Relaxed structures from a DFT study of InMe3 adsorbed on bare cubic TaN(100), distorted

They can include metastable forms and reference structures, such as a clean host or a free molecule. Learned potentials proposed many of the starting structures, and made any amorphous part.

A slab (3 C, 9 H, 1 In, 48 N and 48 Ta atoms), relaxed in vdW-DF2 with the first 32 atoms held:
109
Lattice="12.7711 0 0 0 12.7711 0 0 0 26.7592" pbc="T T F"
N 0 0 5.146
N 3.193 0 5.146
N 6.385 0 5.146
N 9.578 0 5.146
Ta 1.596 1.596 5.146
Ta 4.789 1.596 5.146
Ta 7.981 1.596 5.146
Ta 11.175 1.596 5.146
N 0 3.193 5.146
N 3.193 3.193 5.146
N 6.385 3.193 5.146
N 9.578 3.193 5.146
Ta 1.596 4.789 5.146
Ta 4.789 4.789 5.146
Ta 7.981 4.789 5.146
Ta 11.175 4.789 5.146
N 0 6.385 5.146
N 3.193 6.385 5.146
N 6.385 6.385 5.146
N 9.578 6.385 5.146
Ta 1.596 7.981 5.146
Ta 4.789 7.981 5.146
Ta 7.981 7.981 5.146
Ta 11.175 7.981 5.146
N 0 9.578 5.146
N 3.193 9.578 5.146
N 6.385 9.578 5.146
N 9.578 9.578 5.146
Ta 1.596 11.175 5.146
Ta 4.789 11.175 5.146
Ta 7.981 11.175 5.146
Ta 11.175 11.175 5.146
N 1.607 10.947 7.247
Ta 9.516 0.14 7.334
N 4.731 1.435 7.336
N 1.645 1.752 7.332
Ta 9.648 3.069 7.328
N 1.663 4.594 7.327
N 8.038 4.719 7.333
N 4.724 4.999 7.333
Ta 9.523 6.555 7.337
N 4.762 7.819 7.276
N 11.306 7.855 7.322
N 1.605 8.17 7.268
N 8.037 11.092 7.35
N 4.727 11.375 7.328
N 11.273 1.447 7.397
N 7.888 1.763 7.374
Ta 3.437 3.214 7.374
Ta 6.198 3.24 7.4
N 11.12 4.89 7.357
Ta 0.2 6.369 7.436
Ta 2.965 6.399 7.382
N 7.865 8.134 7.381
Ta 9.639 9.425 7.351
Ta 3.411 9.579 7.384
Ta 6.182 9.603 7.402
N 11.131 11.256 7.357
Ta 0.188 12.721 7.428
Ta 2.933 12.73 7.392
Ta 6.426 0.027 7.504
Ta 12.728 3.186 7.511
Ta 6.399 6.426 7.54
Ta 12.736 9.581 7.591
Ta 4.93 1.501 9.548
Ta 11.321 4.64 9.54
Ta 7.854 4.943 9.539
Ta 11.289 11.083 9.545
Ta 4.963 11.33 9.543
Ta 7.85 11.333 9.528
N 3.204 0.019 9.607
N 9.559 0.024 9.612
Ta 7.844 1.467 9.564
Ta 1.444 1.718 9.553
Ta 11.314 1.745 9.575
N 3.193 3.179 9.582
N 9.594 3.202 9.598
Ta 1.449 4.643 9.55
Ta 4.941 4.952 9.564
N 3.191 6.393 9.615
N 9.537 6.411 9.607
Ta 7.8 7.853 9.585
Ta 1.473 7.984 9.625
Ta 11.211 8.134 9.572
N 3.213 9.606 9.579
N 9.573 9.624 9.614
Ta 1.546 11.118 9.732
N 12.704 0.022 9.789
N 6.42 3.219 9.769
N 12.694 6.34 9.762
Ta 4.87 7.951 9.78
N 6.431 9.624 9.773
N 12.746 9.574 10.048
N 6.383 0.027 10.295
N 0.01 3.194 10.312
N 6.422 6.34 10.29
C 4.757 8.136 12.025
C 1.654 11.327 11.98
H 4.216 9.039 12.336
H 1.749 12.379 12.276
H 4.244 7.259 12.443
H 2.538 10.813 12.383
In 1.29 7.968 12.545
H 5.748 8.171 12.49
H 0.765 10.938 12.494
C 0.89 8.161 14.746
H 0 8.772 14.896
H 0.736 7.172 15.178
H 1.75 8.639 15.213

A slab (48 N and 48 Ta atoms), relaxed in vdW-DF2 with the first 32 atoms held:
96
Lattice="12.7711 0 0 0 12.7711 0 0 0 26.7592" pbc="T T F"
N 0 0 5.146
N 3.193 0 5.146
N 6.385 0 5.146
N 9.578 0 5.146
Ta 1.596 1.596 5.146
Ta 4.789 1.596 5.146
Ta 7.981 1.596 5.146
Ta 11.175 1.596 5.146
N 0 3.193 5.146
N 3.193 3.193 5.146
N 6.385 3.193 5.146
N 9.578 3.193 5.146
Ta 1.596 4.789 5.146
Ta 4.789 4.789 5.146
Ta 7.981 4.789 5.146
Ta 11.175 4.789 5.146
N 0 6.385 5.146
N 3.193 6.385 5.146
N 6.385 6.385 5.146
N 9.578 6.385 5.146
Ta 1.596 7.981 5.146
Ta 4.789 7.981 5.146
Ta 7.981 7.981 5.146
Ta 11.175 7.981 5.146
N 0 9.578 5.146
N 3.193 9.578 5.146
N 6.385 9.578 5.146
N 9.578 9.578 5.146
Ta 1.596 11.175 5.146
Ta 4.789 11.175 5.146
Ta 7.981 11.175 5.146
Ta 11.175 11.175 5.146
Ta 3.135 0.153 7.342
N 11.121 1.419 7.324
N 8.034 1.774 7.322
Ta 3.25 3.038 7.34
N 8.043 4.598 7.326
N 11.111 5.006 7.321
Ta 3.06 6.435 7.32
N 11.123 7.813 7.327
N 8.032 8.15 7.326
Ta 3.325 9.53 7.319
N 8.044 10.957 7.32
N 11.112 11.367 7.325
N 4.907 1.451 7.376
N 1.478 1.742 7.377
Ta 9.816 3.205 7.379
Ta 12.58 3.218 7.407
N 1.632 4.632 7.363
N 4.723 4.867 7.356
Ta 6.545 6.359 7.405
Ta 9.334 6.374 7.376
N 4.801 7.785 7.393
N 1.583 8.179 7.394
Ta 9.821 9.59 7.376
Ta 12.611 9.605 7.406
N 1.66 11.097 7.357
N 4.753 11.332 7.364
Ta 6.575 12.745 7.407
Ta 9.339 12.759 7.379
Ta 0.046 0.007 7.513
Ta 6.338 3.186 7.513
Ta 0.07 6.404 7.483
Ta 6.315 9.56 7.483
Ta 11.314 1.503 9.547
Ta 7.843 1.688 9.545
Ta 4.922 4.626 9.543
Ta 7.821 4.655 9.55
Ta 1.441 4.942 9.545
Ta 11.314 4.914 9.532
Ta 11.322 7.881 9.536
Ta 7.833 8.083 9.538
Ta 4.944 11.023 9.546
Ta 7.843 11.051 9.533
Ta 1.463 11.338 9.543
Ta 11.333 11.305 9.548
N 3.172 0.008 9.609
Ta 1.454 1.47 9.57
Ta 4.93 1.722 9.57
N 3.212 3.186 9.605
N 9.589 3.2 9.597
N 3.141 6.386 9.597
N 9.566 6.399 9.584
Ta 1.448 7.841 9.566
Ta 4.935 8.123 9.564
N 3.243 9.578 9.595
N 9.592 9.564 9.585
N 9.568 12.766 9.6
N 0.026 3.206 9.798
N 6.338 6.364 9.785
N 0.049 9.6 9.787
N 6.359 12.758 9.797
N 12.754 0.015 10.288
N 6.401 3.175 10.286
N 12.746 6.392 10.285
N 6.408 9.572 10.284
